Relaxed surfaces of Ba4P2S (I-42d)

Miller indices refer to the conventional cell with roughly a = 9.7 Å, c = 9.7 Å. A slab's termination, or an adsorbate's site, needn't be the most stable one. Unless it was free, the lattice is the bulk crystal's, which may come from another functional.

A (100) slab (16 Ba, 8 P and 4 S atoms), relaxed in r2SCAN+rVV10 with the first 12 atoms held:
28
Lattice="9.6901 0 0 0 9.6552 0 0 0 25.4901" pbc="T T F"
Ba 5.515 7.824 10.977
Ba 9.02 9.072 10.977
P 2.423 8.448 11.507
Ba 3.077 1.831 12.075
Ba 1.768 5.411 12.075
S 0 2.414 12.745
S 4.845 4.828 12.745
Ba 6.613 1.831 13.415
Ba 7.922 5.411 13.415
P 7.268 8.448 13.983
Ba 4.175 7.824 14.513
Ba 0.67 9.072 14.513
S 4.404 7.118 8.203
Ba 1.605 6.234 8.46
Ba 3.754 0.466 8.611
P 2.38 3.362 9.315
Ba 5.379 4.395 9.556
Ba 9.011 3.039 9.792
P 6.247 1.287 10.273
P 8.499 6.017 10.294
P 3.654 1.224 15.196
P 1.402 5.954 15.217
Ba 4.166 4.202 15.698
Ba 0.533 2.846 15.934
P 7.225 3.879 16.175
Ba 8.599 6.775 16.879
Ba 6.45 1.008 17.03
S 9.249 0.124 17.287

A (100) slab (16 Ba, 8 P and 4 S atoms), relaxed in r2SCAN+rVV10 with the first 18 atoms held:
28
Lattice="9.6901 0 0 0 9.6552 0 0 0 25.4901" pbc="T T F"
S 4.404 7.118 6.953
Ba 1.605 6.234 7.21
Ba 3.754 0.466 7.361
P 2.38 3.362 8.065
Ba 5.379 4.395 8.306
Ba 9.011 3.039 8.542
P 6.247 1.287 9.023
P 8.499 6.017 9.044
Ba 5.515 7.824 9.727
Ba 9.02 9.072 9.727
P 2.423 8.448 10.257
Ba 3.077 1.831 10.825
Ba 1.768 5.411 10.825
S 0 2.414 11.495
S 4.845 4.828 11.495
Ba 6.613 1.831 12.165
Ba 7.922 5.411 12.165
P 7.268 8.448 12.733
Ba 4.127 7.917 13.163
Ba 0.71 9.136 13.328
P 3.637 1.276 13.949
P 1.397 5.997 13.968
Ba 4.172 4.265 14.443
Ba 0.528 2.894 14.703
P 7.225 3.898 14.926
Ba 8.565 6.819 15.604
Ba 6.43 1.04 15.79
S 9.23 0.164 16.059

A (100) slab with H added as an adsorbate (16 Ba, 1 H, 8 P and 4 S atoms, net moment 1 μB), relaxed in r2SCAN+rVV10 with the first 18 atoms held:
29
Lattice="0 9.6552 0 -9.6901 0 0 0 0 25.4901" pbc="T T F"
S -5.286 7.118 6.953
Ba -8.085 6.234 7.21
Ba -5.936 0.466 7.361
P -7.31 3.362 8.065
Ba -4.312 4.395 8.306
Ba -0.679 3.039 8.542
P -3.443 1.287 9.023
P -1.191 6.017 9.044
Ba -4.175 7.824 9.727
Ba -0.67 9.072 9.727
P -7.268 8.448 10.257
Ba -6.613 1.831 10.825
Ba -7.922 5.411 10.825
S 0 2.414 11.495
S -4.845 4.828 11.495
Ba -3.077 1.831 12.165
Ba -1.768 5.411 12.165
P -2.423 8.448 12.733
Ba -5.541 7.914 13.264
Ba -8.993 9.092 13.274
P -6.084 1.331 13.944
P -8.364 5.962 13.949
Ba -5.561 4.328 14.488
Ba -9.084 2.849 14.658
H -3.044 5.065 14.783
P -2.417 3.771 15.022
Ba -3.433 0.739 15.748
Ba -1.134 6.892 15.715
S -0.515 0.245 15.969

A (100) slab with H added as an adsorbate (16 Ba, 1 H, 8 P and 4 S atoms, net moment 1 μB), relaxed in r2SCAN+rVV10 with the first 18 atoms held:
29
Lattice="0 9.6552 0 -9.6901 0 0 0 0 25.4901" pbc="T T F"
S -5.286 7.118 6.953
Ba -8.085 6.234 7.21
Ba -5.936 0.466 7.361
P -7.31 3.362 8.065
Ba -4.312 4.395 8.306
Ba -0.679 3.039 8.542
P -3.443 1.287 9.023
P -1.191 6.017 9.044
Ba -4.175 7.824 9.727
Ba -0.67 9.072 9.727
P -7.268 8.448 10.257
Ba -6.613 1.831 10.825
Ba -7.922 5.411 10.825
S 0 2.414 11.495
S -4.845 4.828 11.495
Ba -3.077 1.831 12.165
Ba -1.768 5.411 12.165
P -2.423 8.448 12.733
Ba -5.544 7.948 13.274
Ba -8.992 9.063 13.296
P -6.085 1.359 13.935
P -8.408 5.946 13.944
Ba -5.591 4.381 14.502
Ba -9.101 2.812 14.623
P -2.487 3.79 14.909
Ba -3.4 0.729 15.719
Ba -1.228 6.889 15.683
S -0.489 0.201 15.998
H -1.881 3.401 16.153

A (100) slab with H added as an adsorbate (16 Ba, 1 H, 8 P and 4 S atoms, net moment 1 μB), relaxed in r2SCAN+rVV10 with the first 18 atoms held:
29
Lattice="0 9.6552 0 -9.6901 0 0 0 0 25.4901" pbc="T T F"
S -5.286 7.118 6.953
Ba -8.085 6.234 7.21
Ba -5.936 0.466 7.361
P -7.31 3.362 8.065
Ba -4.312 4.395 8.306
Ba -0.679 3.039 8.542
P -3.443 1.287 9.023
P -1.191 6.017 9.044
Ba -4.175 7.824 9.727
Ba -0.67 9.072 9.727
P -7.268 8.448 10.257
Ba -6.613 1.831 10.825
Ba -7.922 5.411 10.825
S 0 2.414 11.495
S -4.845 4.828 11.495
Ba -3.077 1.831 12.165
Ba -1.768 5.411 12.165
P -2.423 8.448 12.733
Ba -8.96 9.054 13.34
Ba -5.438 7.937 13.468
P -6.103 1.351 13.958
P -8.398 5.923 13.98
Ba -5.52 4.356 14.481
Ba -9.196 2.833 14.701
P -2.525 3.801 14.878
Ba -1.484 6.89 15.665
Ba -3.383 0.788 15.846
H -4.057 7.741 15.789
S -0.492 0.159 16.019

A (100) slab with H added as an adsorbate (16 Ba, 1 H, 8 P and 4 S atoms, net moment 1 μB), relaxed in r2SCAN+rVV10 with the first 18 atoms held:
29
Lattice="0 9.6552 0 -9.6901 0 0 0 0 25.4901" pbc="T T F"
S -5.286 7.118 6.953
Ba -8.085 6.234 7.21
Ba -5.936 0.466 7.361
P -7.31 3.362 8.065
Ba -4.312 4.395 8.306
Ba -0.679 3.039 8.542
P -3.443 1.287 9.023
P -1.191 6.017 9.044
Ba -4.175 7.824 9.727
Ba -0.67 9.072 9.727
P -7.268 8.448 10.257
Ba -6.613 1.831 10.825
Ba -7.922 5.411 10.825
S 0 2.414 11.495
S -4.845 4.828 11.495
Ba -3.077 1.831 12.165
Ba -1.768 5.411 12.165
P -2.423 8.448 12.733
Ba -5.518 7.858 13.231
Ba -9.04 9.021 13.285
P -6.102 1.319 13.937
P -8.34 5.938 13.935
Ba -5.433 4.438 14.598
Ba -9.195 2.881 14.675
P -2.458 3.732 14.847
H -6.188 0.543 15.148
Ba -1.231 6.726 15.7
Ba -3.124 0.803 15.769
S -0.31 0.077 16.04
